Relaxed structures from a DFT study of an O vacancy near the interface of Hf0.5Zr0.5O2/SiO2 on Si(001)

They can include metastable forms and reference structures, such as a clean host or a free molecule. Learned potentials proposed many of the starting structures, and made any amorphous part.

A periodic cell (H4Hf17O129Si122Zr16, charge +1, net moment 1 μB), relaxed in r2SCAN:
288
Lattice="10.8885 0 0 0 10.8885 0 1.0861 -0.355 38.0228" pbc="T T T"
O 2.827 2.747 0.139
O 8.292 8.131 0.191
Si 4.018 3.86 0.284
Si 9.449 9.273 0.259
Si 1.575 1.737 0.415
Si 1.994 7.056 0.38
Si 4.083 9.402 0.429
Si 7.192 6.973 0.495
Si 7.5 1.805 0.566
Si 9.166 3.591 0.604
Si 0.225 8.155 1.548
Si 2.807 0.067 1.628
Si 8.47 0.031 1.719
Si 5.657 2.788 1.652
Si 3.017 5.474 1.728
Si 5.616 8.201 1.744
Si 8.296 5.397 1.806
Si 0.083 2.775 1.854
Si 4.248 1.399 2.989
Si 9.763 6.814 3.012
Si 1.502 9.55 3.011
Si 1.537 4.176 3.079
Si 4.319 6.824 3.143
Si 7.01 9.59 3.053
Si 9.757 1.317 3.208
Si 6.902 4.121 3.164
Si 5.605 0.049 4.398
Si 2.904 2.763 4.393
Si 2.886 8.213 4.404
Si 8.379 8.19 4.385
Si 0.23 -0.028 4.512
Si 8.319 2.733 4.461
Si 0.191 5.513 4.458
Si 5.624 5.487 4.549
Si 1.577 1.402 5.811
Si 6.943 1.395 5.808
Si 4.223 4.109 5.824
Si 9.701 4.126 5.8
Si 1.536 6.877 5.808
Si 7.029 6.865 5.825
Si 9.702 9.527 5.819
Si 4.253 9.575 5.787
Si 8.329 0.034 7.136
Si 2.919 0.052 7.194
Si 5.593 2.757 7.181
Si 11.071 2.763 7.156
Si 2.882 5.504 7.156
Si 8.362 5.489 7.199
Si 5.631 8.224 7.16
Si 11.06 8.195 7.199
Si 9.681 1.4 8.504
Si 6.962 4.12 8.532
Si 1.53 4.155 8.518
Si 4.256 6.851 8.518
Si 1.529 9.574 8.543
Si 6.987 9.594 8.529
Si 4.259 1.417 8.586
Si 9.706 6.855 8.588
Si 11.016 0.035 9.881
Si 5.656 0.057 9.918
Si 8.315 2.744 9.886
Si 2.879 2.824 9.906
Si 5.603 5.489 9.891
Si 11.078 5.483 9.922
Si 2.914 8.221 9.894
Si 8.329 8.254 9.922
Si 1.469 1.44 11.184
Si 9.669 4.113 11.225
Si 6.938 6.882 11.237
Si 6.998 1.397 11.331
Si 4.261 4.159 11.311
Si 1.55 6.873 11.268
Si 4.302 9.576 11.254
Si 9.662 9.62 11.338
Si 2.919 0.14 12.46
Si 8.34 5.542 12.532
Si 10.946 2.699 12.595
Si 11.076 8.245 12.622
Si 5.63 2.77 12.669
Si 2.915 5.559 12.671
Si 5.627 8.209 12.69
Si 8.294 0.049 12.809
Si 1.474 4.097 13.799
Si 1.602 9.689 13.819
Si 7.002 4.218 13.932
Si 9.688 6.872 13.945
Si 4.246 1.372 13.979
Si 4.202 6.952 14.14
Si 9.626 1.436 14.208
Si 6.948 9.524 14.198
Si 2.608 2.582 15.134
Si 10.892 5.28 15.136
Si 0.511 0.277 15.269
Si 5.884 5.77 15.281
Si 3.236 8.838 15.271
Si 5.054 10.455 15.289
Si 8.536 3.231 15.408
Si 8.197 7.889 15.477
O 1.554 1.463 15.701
O 9.774 4.239 15.814
O 7.019 6.806 15.859
H 0.805 5.953 16.185
O 3.085 3.376 16.48
H 5.33 -0.01 16.695
O 5.369 5.019 16.666
O 11.204 10.336 16.675
O 7.668 3.028 16.827
O 2.484 8.701 16.756
O 8.94 8.164 16.933
Si 1.314 9.452 17.613
Si 2.594 3.46 18.009
O 10.073 6.013 18.026
O 1.064 4.025 18.079
Si 5.111 5.148 18.232
Si 9.81 7.608 18.189
O 11.238 8.352 18.308
Si 7.78 3.203 18.419
O 2.769 2.029 18.71
O 3.735 4.441 18.697
Si 10.597 4.652 18.732
O 2.056 10.354 18.734
O 9.293 3.633 18.76
O 6.574 4.444 19.011
O 7.259 1.889 19.165
Si 2.158 0.831 19.608
O 8.974 7.822 19.586
O 0.643 1.32 19.949
O 6.676 10.245 19.984
O 9.119 0.477 20.332
Si 7.504 0.736 20.307
O 10.936 4.945 20.269
Si 6.567 4.962 20.76
O 3.021 0.606 20.943
O 6.417 6.554 20.982
Si 10.415 1.094 21.067
O 7.967 4.398 21.238
Si 9.209 8.009 21.176
Hf 6.017 8.824 21.192
O 5.303 4.12 21.332
O 3.305 5.756 21.622
O 10.352 8.994 21.566
O 7.125 1.285 21.754
O 4.206 8.218 21.831
O 10.134 2.47 21.941
Zr 9.926 4.515 21.871
O 9.374 6.605 22.013
O 7.821 8.505 21.981
O 1.602 7.725 22.093
O 2.907 3.143 22.189
Si 3.941 4.369 22.166
Si 3.059 7.183 22.331
O 10.989 0.284 22.354
O 5.483 10.249 22.559
Hf 3.244 1.07 22.868
Zr 0.729 9.231 23.11
O 11.445 4.858 23.193
Zr 7.676 6.647 23.316
O 2.637 9.971 23.309
Hf 6.601 0.833 23.612
O 4.978 1.97 23.62
O 6.544 5.029 23.734
O 1.64 1.811 23.761
O 3.913 4.628 23.814
O 8.965 4.856 23.938
O 5.925 7.577 23.938
Hf 10.489 1.536 23.999
O 8.463 1.934 24.049
O 3.381 7.2 24.006
Zr 4.491 9.182 24.099
Hf 1.956 3.806 24.225
O 11.533 7.793 24.658
Zr 10.501 5.983 24.824
O 8.77 7.406 24.806
O 10.701 10.606 24.775
Hf 5.099 5.924 24.948
O 6.284 10.083 24.914
Zr 7.579 3.599 24.979
O 3.783 0.368 25.124
O 11.057 3.098 25.286
O 1.471 5.453 25.543
O 6.625 1.628 25.618
O 5.671 4.042 25.829
O 2.782 3.006 25.938
Zr 4.648 2.22 26.017
Hf 2.212 7.31 26.008
O 3.766 8.731 26.017
O 6.756 6.241 26.297
O 3.843 6.023 26.512
O 8.678 9.678 26.562
O 9.838 5.973 26.682
Hf 8.337 7.537 26.845
Hf 10.564 10.421 26.823
Zr 6.847 10.558 26.808
O 1.516 0.767 26.904
O 8.051 3.7 26.897
O 1.29 9.081 26.891
Zr 3.061 10.419 26.926
O 9.988 1.457 27.062
Hf 0.976 2.7 27.195
O 4.831 0.638 27.44
O 6.564 8.705 27.634
Zr 6.518 4.827 27.837
O 5.047 3.251 28.103
O 1.941 6.875 28.07
O 7.397 1.018 28.246
O 9.957 7.872 28.153
O 10.437 3.895 28.256
Hf 8.917 2.469 28.429
O 2.335 3.706 28.37
Zr 3.319 5.479 28.514
O 8.018 6.101 28.558
Hf 9.956 5.816 28.857
O 5.235 6.247 28.883
O 2.803 9.652 28.924
O 10.64 10.312 28.909
Zr 0.835 8.483 29.049
Zr 5.704 1.7 29.288
O 0.948 1.838 29.402
O 7.304 3.408 29.429
Hf 5.8 8.203 29.457
O 5.48 10.38 29.769
O 3.777 1.43 29.929
O 11.136 6.871 30.189
O 9.294 1.866 30.324
Hf 2.399 2.895 30.277
O 3.002 5.016 30.421
O 7.393 8.093 30.463
Hf 3.64 10.29 30.573
Zr 10.913 0.465 30.656
O 9.554 4.664 30.789
O 4.417 8.374 30.93
O 0.916 9.328 30.963
O 5.84 2.51 31.301
Zr 7.927 3.23 31.464
O 2.005 0.833 31.659
O 1.061 3.668 31.672
Si 10.591 4.48 32.012
Si 7.735 8.359 32.022
O 7.098 4.935 32.144
O 3.489 3.3 32.17
Hf 11.192 7.829 32.232
O 2.417 7.174 32.327
O 9.201 7.805 32.273
O 9.901 0.101 32.369
O 7.503 9.918 32.352
Zr 2.534 5.138 32.548
Si 4.851 2.564 32.601
O 7.795 1.671 32.671
O 11.241 5.779 32.704
O 3.248 9.801 32.736
O 6.522 7.576 32.865
Si 8.415 0.221 32.996
O 4.319 1.068 32.975
O 4.752 5.915 33.033
Hf 4.084 7.914 33.031
Si 2.797 0.444 33.056
O 9.776 3.565 33.114
Si 6.399 5.918 33.188
O 5.455 3.303 33.923
O 11.208 8.701 34.007
O 1.965 0.745 34.374
O 2.453 5.195 34.505
O 8.239 0.048 34.615
O 7.206 5.801 34.596
Si 9.997 3.414 34.782
O 3.428 7.607 34.882
O 11.521 2.851 35.116
O 8.795 2.488 35.295
O 9.657 4.888 35.341
O 9.272 7.445 35.316
O 3.494 2.525 35.395
Si 10.761 8.129 35.445
Si 1.969 1.926 35.505
Si 5.119 2.792 35.458
Si 2.455 6.454 35.529
Si 7.814 1.232 35.635
O 6.204 1.567 35.606
Si 8.508 6.035 35.558
O 11.835 6.976 35.809
O 5.434 3.806 36.697
O 10.806 9.219 36.679
O 1.866 1.258 36.977
O 2.884 5.899 36.993
O 8.172 0.792 37.136
O 7.891 5.977 37.059
H 5.815 9.627 37.243
H 10.738 3.649 37.292
O 4.082 7.917 37.966

A periodic cell (H4Hf17O129Si122Zr16), relaxed in r2SCAN:
288
Lattice="10.8885 0 0 0 10.8885 0 1.0861 -0.355 38.0228" pbc="T T T"
O 2.858 2.725 0.141
O 8.323 8.109 0.2
Si 4.035 3.853 0.288
Si 9.465 9.266 0.265
Si 1.595 1.728 0.413
Si 2.011 7.046 0.378
Si 4.113 9.383 0.423
Si 7.208 6.965 0.499
Si 7.514 1.795 0.568
Si 9.188 3.573 0.604
Si 0.248 8.144 1.543
Si 2.831 0.047 1.614
Si 8.487 0.016 1.717
Si 5.678 2.776 1.653
Si 3.032 5.458 1.725
Si 5.639 8.187 1.749
Si 8.316 5.378 1.798
Si 0.106 2.757 1.855
Si 4.277 1.371 2.978
Si 9.792 6.787 3
Si 1.536 9.524 3.002
Si 1.566 4.149 3.075
Si 4.348 6.795 3.136
Si 7.04 9.566 3.052
Si 9.788 1.288 3.199
Si 6.934 4.096 3.16
Si 5.633 0.019 4.389
Si 2.934 2.729 4.381
Si 8.352 2.699 4.447
Si 0.219 5.482 4.446
Si 2.917 8.181 4.393
Si 8.411 8.157 4.374
Si 5.653 5.456 4.54
Si 0.262 10.827 4.498
Si 1.614 1.361 5.796
Si 6.984 1.355 5.791
Si 4.26 4.068 5.809
Si 9.738 4.083 5.784
Si 1.573 6.835 5.792
Si 7.066 6.825 5.811
Si 4.29 9.534 5.772
Si 9.742 9.487 5.803
Si 8.367 -0.012 7.119
Si 0.22 2.717 7.139
Si 2.92 5.46 7.14
Si 5.669 8.179 7.144
Si 2.956 0.006 7.174
Si 5.635 2.713 7.156
Si 8.399 5.44 7.177
Si 0.21 8.147 7.177
Si 9.725 1.346 8.485
Si 1.575 4.1 8.496
Si 7.003 4.069 8.509
Si 4.301 6.798 8.502
Si 1.575 9.516 8.516
Si 7.033 9.537 8.509
Si 4.314 1.361 8.553
Si 9.751 6.796 8.558
Si 11.061 -0.033 9.849
Si 5.698 -0.004 9.892
Si 8.353 2.689 9.858
Si 2.945 2.767 9.864
Si 5.651 5.432 9.873
Si 11.121 5.426 9.894
Si 2.958 8.165 9.874
Si 8.372 8.179 9.892
Si 1.551 1.363 11.118
Si 9.709 4.059 11.19
Si 1.601 6.805 11.242
Si 6.989 6.816 11.225
Si 4.357 9.507 11.235
Si 7.039 1.333 11.297
Si 4.315 4.093 11.287
Si 9.714 9.53 11.295
Si 2.973 0.069 12.436
Si 11.031 2.625 12.488
Si 8.384 5.471 12.528
Si 5.683 2.705 12.649
Si 2.973 5.497 12.643
Si 11.125 8.163 12.599
Si 8.335 -0.048 12.736
Si 5.674 8.137 12.679
Si 1.52 4.021 13.726
Si 1.678 9.587 13.787
Si 7.066 4.124 13.929
Si 9.744 6.799 13.941
Si 4.293 1.305 13.957
Si 9.751 1.311 14.034
Si 4.266 6.861 14.136
Si 7.002 9.459 14.176
Si 2.628 2.513 15.082
Si 10.939 5.166 15.095
Si 0.568 0.168 15.212
Si 8.672 3.011 15.242
Si 5.936 5.669 15.305
Si 3.293 8.753 15.267
Si 5.104 10.388 15.268
Si 8.248 7.827 15.469
O 1.585 1.376 15.629
O 9.838 4.082 15.72
O 7.074 6.739 15.789
H 0.856 5.796 16.164
O 3.052 3.344 16.41
O 7.908 2.441 16.576
O 11.228 10.25 16.625
H 5.383 -0.07 16.668
O 5.404 5.026 16.697
O 2.517 8.654 16.741
O 8.935 8.094 16.945
Si 1.306 9.354 17.593
Si 2.666 3.352 17.98
O 10.066 5.913 17.969
Si 7.677 2.964 18.109
O 1.137 3.985 18.139
Si 5.59 4.364 18.16
Si 9.801 7.497 18.193
O 11.239 8.232 18.254
O 2.669 1.847 18.547
O 9.194 3.526 18.539
O 4.028 4.02 18.63
Si 10.53 4.502 18.649
O 1.972 10.23 18.778
O 7.261 1.71 19.046
O 6.086 5.456 19.269
Si 2.072 0.758 19.564
O 8.999 7.732 19.613
O 0.578 1.289 19.933
O 6.617 10.19 19.997
O 10.756 4.8 20.215
Si 7.467 0.678 20.272
O 9.075 0.4 20.364
Si 6.404 5.236 20.839
O 2.949 0.629 20.911
Si 10.351 1.087 21.059
O 7.847 4.621 21.197
Si 9.22 8.047 21.195
Hf 5.998 8.883 21.321
O 5.301 4.21 21.48
O 6.352 6.739 21.466
O 10.411 9.016 21.483
O 7.072 1.285 21.707
O 3.278 5.805 21.694
Zr 9.772 4.53 21.845
O 10.036 2.474 21.909
O 4.147 8.296 21.927
O 7.876 8.643 22.011
O 9.378 6.676 22.103
O 2.873 3.189 22.208
Si 3.908 4.414 22.237
O 1.552 7.72 22.171
O 10.932 0.31 22.366
Si 3.025 7.228 22.403
O 5.398 10.34 22.609
Hf 3.168 1.089 22.822
Zr 0.672 9.264 23.116
O 11.336 4.859 23.18
Zr 7.603 6.687 23.333
O 2.556 10.018 23.304
Hf 6.584 0.903 23.592
O 4.909 2.005 23.634
O 1.583 1.849 23.742
O 6.477 5.072 23.846
O 3.849 4.649 23.893
Hf 10.428 1.581 23.979
O 8.413 2.015 24.041
O 8.881 4.916 23.966
O 3.343 7.244 24.078
O 5.886 7.661 24.064
Hf 1.862 3.859 24.214
Zr 4.431 9.241 24.153
O 11.48 7.87 24.701
O 10.63 -0.222 24.791
Zr 10.44 6.064 24.786
O 8.721 7.493 24.828
O 6.25 10.185 24.927
Hf 5.05 5.981 25.019
O 3.716 0.368 25.1
Zr 7.527 3.665 25.056
O 10.998 3.117 25.294
O 1.402 5.508 25.517
O 6.59 1.714 25.6
Zr 4.554 2.251 25.809
O 2.705 3.045 25.947
O 5.598 4.074 25.956
Hf 2.154 7.352 26.054
O 3.715 8.795 26.076
O 6.708 6.309 26.363
O 3.777 6.078 26.557
O 8.627 9.772 26.584
O 9.787 6.027 26.665
Zr 6.821 -0.23 26.815
Hf 8.302 7.611 26.838
Hf 10.53 10.469 26.835
O 1.46 0.815 26.914
O 1.265 9.145 26.923
O 8.001 3.776 26.966
Zr 3.023 10.498 26.96
O 9.933 1.5 27.106
Hf 0.919 2.752 27.197
O 4.723 0.882 27.404
O 6.518 8.81 27.627
Zr 6.493 4.944 27.936
O 1.889 6.896 28.099
O 9.951 7.944 28.117
O 7.295 1.149 28.25
O 10.391 3.948 28.264
O 4.905 3.638 28.447
O 2.241 3.776 28.385
Hf 8.879 2.531 28.459
Zr 3.342 5.492 28.545
O 8.016 6.195 28.608
Hf 9.947 5.884 28.83
O 5.204 6.407 28.919
O 2.77 9.722 28.947
O 10.607 10.359 28.93
Zr 11.705 8.534 29.055
Zr 5.613 1.889 29.271
O 0.901 1.887 29.427
O 7.288 3.486 29.473
Hf 5.772 8.335 29.461
O 5.413 10.475 29.721
O 3.727 1.509 29.955
O 11.072 6.943 30.204
Hf 2.348 2.967 30.276
O 9.248 1.899 30.352
O 2.915 5.098 30.445
O 7.375 8.201 30.461
Hf 3.609 10.369 30.591
Zr 10.88 0.507 30.667
O 9.536 4.696 30.808
O 4.411 8.477 30.97
O 0.899 9.378 30.978
O 5.829 2.534 31.326
Zr 7.91 3.268 31.489
O 1.969 0.877 31.68
O 1.037 3.7 31.716
Si 10.567 4.523 32.031
Si 7.705 8.426 32.025
O 3.482 3.369 32.16
O 7.073 4.978 32.158
Hf 11.158 7.878 32.228
O 2.39 7.228 32.338
O 9.168 7.872 32.293
O 9.873 0.132 32.387
O 7.458 9.979 32.377
Si 4.823 2.611 32.607
Zr 2.507 5.19 32.552
O 7.783 1.726 32.726
O 11.215 5.829 32.713
O 3.212 9.851 32.772
O 6.5 7.626 32.864
Si 8.393 0.266 33.015
O 4.274 1.124 32.989
O 4.73 5.968 33.045
Hf 4.055 7.97 33.037
Si 2.757 0.49 33.072
O 9.757 3.608 33.142
Si 6.377 5.972 33.191
O 5.432 3.339 33.935
O 11.197 8.73 34.02
O 1.93 0.789 34.393
O 2.43 5.225 34.515
O 8.235 0.073 34.635
O 7.188 5.852 34.601
Si 9.981 3.449 34.803
O 3.408 7.643 34.9
O 11.506 2.892 35.145
O 8.788 2.517 35.332
O 9.258 7.478 35.333
O 3.48 2.559 35.415
O 9.638 4.922 35.364
Si 1.954 1.965 35.522
Si 5.107 2.818 35.464
Si 2.442 6.482 35.535
Si 10.753 8.154 35.452
Si 7.804 1.257 35.647
O 6.193 1.592 35.614
Si 8.489 6.07 35.562
O 11.822 7 35.831
O 5.435 3.825 36.707
O 10.803 9.24 36.691
O 1.865 1.276 36.988
O 2.878 5.904 36.992
O 8.158 0.795 37.144
O 7.872 5.998 37.064
H 5.852 9.599 37.237
H 10.76 3.639 37.296
O 4.117 7.892 37.968

A periodic cell (H4Hf17O129Si122Zr16), relaxed in r2SCAN:
288
Lattice="10.8885 0 0 0 10.8885 0 1.0861 -0.355 38.0228" pbc="T T T"
O 2.81 2.775 0.154
O 8.27 8.163 0.195
Si 4.006 3.881 0.285
Si 9.437 9.296 0.251
Si 1.56 1.761 0.421
Si 1.979 7.078 0.378
Si 4.062 9.431 0.435
Si 7.175 6.999 0.489
Si 7.485 1.829 0.572
Si 9.147 3.618 0.611
Si 0.205 8.176 1.547
Si 2.787 0.093 1.637
Si 8.457 0.053 1.72
Si 5.64 2.81 1.659
Si 3.001 5.498 1.729
Si 5.597 8.226 1.743
Si 8.272 5.424 1.81
Si 0.064 2.799 1.859
Si 4.226 1.427 2.998
Si 9.738 6.842 3.015
Si 1.477 9.575 3.014
Si 1.516 4.204 3.081
Si 4.296 6.852 3.145
Si 6.989 9.617 3.053
Si 9.734 1.344 3.213
Si 6.877 4.15 3.17
Si 5.581 0.074 4.402
Si 2.878 2.79 4.399
Si 2.86 8.239 4.408
Si 8.353 8.217 4.39
Si 0.204 -0.003 4.517
Si 8.293 2.759 4.466
Si 0.165 5.539 4.46
Si 5.595 5.515 4.554
Si 1.548 1.43 5.817
Si 6.914 1.423 5.813
Si 4.191 4.14 5.831
Si 9.672 4.154 5.805
Si 1.506 6.905 5.812
Si 6.999 6.894 5.832
Si 4.225 9.603 5.791
Si 9.673 9.556 5.825
Si 8.297 0.061 7.145
Si 2.888 0.08 7.199
Si 5.562 2.788 7.184
Si 11.038 2.79 7.164
Si 2.845 5.531 7.166
Si 8.33 5.516 7.205
Si 11.029 8.222 7.204
Si 5.599 8.252 7.168
Si 9.645 1.43 8.514
Si 6.929 4.148 8.541
Si 1.486 4.186 8.531
Si 4.221 6.877 8.523
Si 1.496 9.603 8.548
Si 6.952 9.624 8.539
Si 4.225 1.452 8.587
Si 9.67 6.885 8.593
Si 5.622 0.098 9.921
Si 10.978 0.062 9.887
Si 8.279 2.773 9.901
Si 2.842 2.855 9.91
Si 5.568 5.516 9.899
Si 11.022 5.509 9.938
Si 2.876 8.246 9.897
Si 8.293 8.278 9.931
Si 1.425 1.476 11.185
Si 6.903 6.907 11.249
Si 4.267 9.612 11.242
Si 9.608 4.148 11.261
Si 4.225 4.186 11.317
Si 1.504 6.898 11.27
Si 9.62 9.651 11.344
Si 6.959 1.432 11.35
Si 2.874 0.165 12.445
Si 10.906 2.731 12.609
Si 8.258 5.556 12.59
Si 11.026 8.266 12.623
Si 5.592 2.81 12.693
Si 2.872 5.586 12.667
Si 5.598 8.259 12.675
Si 8.256 0.08 12.824
Si 1.448 4.118 13.813
Si 1.551 9.723 13.8
Si 4.204 1.383 13.962
Si 6.901 4.257 14.031
Si 9.645 6.895 13.958
Si 4.166 7.007 14.092
Si 9.578 1.478 14.222
Si 6.918 9.545 14.216
Si 2.581 2.584 15.136
Si 10.865 5.307 15.142
Si 3.19 8.867 15.237
Si 0.459 0.297 15.261
Si 5.011 10.478 15.283
Si 5.751 5.843 15.368
Si 8.485 3.265 15.455
Si 8.161 7.894 15.512
O 1.518 1.466 15.695
O 9.74 4.272 15.798
O 6.963 6.836 15.863
H 0.779 5.995 16.181
O 3.094 3.355 16.469
O 11.148 10.323 16.644
H 5.269 0.026 16.687
O 2.433 8.694 16.711
O 5.034 5.344 16.75
O 7.674 3.067 16.878
O 8.912 8.132 16.967
Si 1.276 9.454 17.581
O 0.955 3.923 17.941
Si 2.531 3.505 17.975
O 10.05 5.965 18.027
Si 4.49 5.855 18.218
Si 9.806 7.56 18.206
O 11.227 8.336 18.288
Si 7.783 3.194 18.493
O 2.044 10.399 18.647
O 2.792 2.103 18.726
Si 10.58 4.585 18.708
O 3.398 4.705 18.651
O 9.342 3.52 18.831
O 7.313 1.777 19.11
O 6.851 4.393 19.154
Si 2.173 0.859 19.552
O 9.018 7.755 19.628
O 0.661 1.327 19.919
O 6.742 10.142 19.962
O 11.003 4.906 20.225
O 9.164 0.403 20.339
Si 7.545 0.652 20.262
Si 6.624 4.92 20.703
O 3.04 0.57 20.875
Si 10.451 1.061 21.045
O 6.442 6.52 21.023
Hf 6.075 8.697 21.144
Si 9.28 7.975 21.213
O 5.363 4.09 21.336
O 7.972 4.573 21.524
O 10.406 9.002 21.546
O 7.15 1.227 21.704
O 3.338 5.693 21.654
Zr 9.999 4.483 21.837
O 10.145 2.435 21.918
O 4.25 8.161 21.867
O 7.873 8.429 21.985
O 9.534 6.6 22.08
O 1.636 7.666 22.093
O 2.957 3.09 22.16
Si 4.001 4.307 22.163
O 11.079 0.275 22.326
Si 3.092 7.123 22.345
O 5.58 10.141 22.534
Hf 3.24 1.012 22.799
Zr 0.778 9.195 23.094
O 11.485 4.819 23.17
Zr 7.684 6.447 23.189
O 2.683 9.92 23.249
Hf 6.669 0.75 23.556
O 5.005 1.866 23.578
O 1.688 1.79 23.749
O 3.969 4.527 23.832
O 6.571 4.894 23.84
O 5.965 7.451 23.918
Hf 10.532 1.499 23.974
O 8.511 1.844 24.032
O 9.021 4.761 23.959
O 3.406 7.132 24.018
Zr 4.555 9.088 24.052
Hf 1.978 3.786 24.224
O 8.731 7.306 24.749
O 11.556 7.787 24.656
Zr 10.506 5.982 24.772
O 10.748 10.576 24.759
O 6.282 10.044 24.916
Zr 7.634 3.519 25.025
Hf 5.142 5.855 24.987
O 3.759 0.317 25.07
O 11.088 3.043 25.278
O 1.475 5.429 25.516
O 6.667 1.586 25.561
Zr 4.632 2.143 25.77
O 2.8 2.979 25.948
O 5.69 3.96 25.948
Hf 2.241 7.272 26.018
O 3.791 8.711 25.993
O 6.743 6.243 26.349
O 3.855 5.987 26.518
O 8.698 9.675 26.509
O 9.853 5.957 26.645
Hf 8.359 7.513 26.776
Hf 10.598 10.384 26.81
Zr 6.9 10.572 26.788
O 1.526 0.739 26.897
O 8.074 3.691 26.939
O 1.339 9.068 26.882
Zr 3.094 10.412 26.895
O 9.992 1.418 27.072
Hf 0.992 2.675 27.19
O 4.786 0.804 27.378
O 6.59 8.743 27.616
Zr 6.553 4.862 27.905
O 1.977 6.839 28.071
O 10.021 7.88 28.073
O 7.352 1.068 28.229
O 10.449 3.877 28.245
Hf 8.943 2.45 28.435
O 2.298 3.713 28.375
O 4.964 3.582 28.452
Zr 3.415 5.425 28.526
O 8.077 6.127 28.569
Hf 10.006 5.821 28.806
O 5.27 6.344 28.9
O 2.838 9.653 28.906
O 10.67 10.293 28.902
Zr 0.885 8.465 29.022
Zr 5.665 1.815 29.256
O 0.956 1.823 29.407
O 7.35 3.411 29.447
Hf 5.823 8.276 29.442
O 5.46 10.424 29.712
O 3.776 1.454 29.941
O 11.128 6.89 30.177
O 9.306 1.835 30.335
Hf 2.396 2.915 30.267
O 2.958 5.052 30.427
O 7.424 8.158 30.446
Zr 10.931 0.446 30.647
Hf 3.644 10.311 30.56
O 9.584 4.647 30.785
O 0.968 9.326 30.949
O 4.456 8.426 30.953
O 5.876 2.486 31.315
Zr 7.958 3.221 31.465
O 2.013 0.837 31.666
O 1.081 3.655 31.703
Si 10.613 4.483 32.012
Si 7.754 8.378 32.01
O 3.527 3.329 32.143
O 7.113 4.926 32.143
Hf 11.208 7.839 32.208
O 2.434 7.189 32.324
O 9.217 7.819 32.268
O 9.924 0.078 32.375
O 7.512 9.928 32.383
Zr 2.554 5.151 32.539
Si 4.869 2.574 32.595
O 7.839 1.681 32.703
O 11.262 5.791 32.691
O 6.545 7.577 32.842
O 3.259 9.816 32.756
Si 8.445 0.222 33.009
O 4.317 1.093 32.995
O 4.768 5.928 33.028
Hf 4.1 7.934 33.018
Si 2.801 0.455 33.061
O 9.792 3.585 33.129
Si 6.415 5.925 33.171
O 5.461 3.316 33.925
O 11.222 8.705 33.996
O 1.966 0.763 34.379
O 2.463 5.209 34.507
O 8.272 0.058 34.634
O 7.217 5.814 34.587
Si 10.006 3.434 34.789
O 3.446 7.622 34.882
O 11.528 2.872 35.133
O 8.807 2.508 35.315
O 9.28 7.46 35.317
O 3.501 2.535 35.408
O 9.664 4.906 35.356
Si 10.773 8.143 35.433
Si 1.974 1.941 35.507
Si 5.125 2.803 35.454
Si 2.468 6.473 35.521
Si 7.826 1.248 35.635
O 6.215 1.58 35.604
Si 8.512 6.053 35.552
O 11.848 6.996 35.814
O 5.434 3.813 36.701
O 10.804 9.233 36.673
O 1.862 1.273 36.982
O 2.889 5.918 36.993
O 8.165 0.812 37.145
O 7.884 6.002 37.052
H 10.72 3.681 37.303
H 5.793 9.659 37.25
O 4.06 7.949 37.975
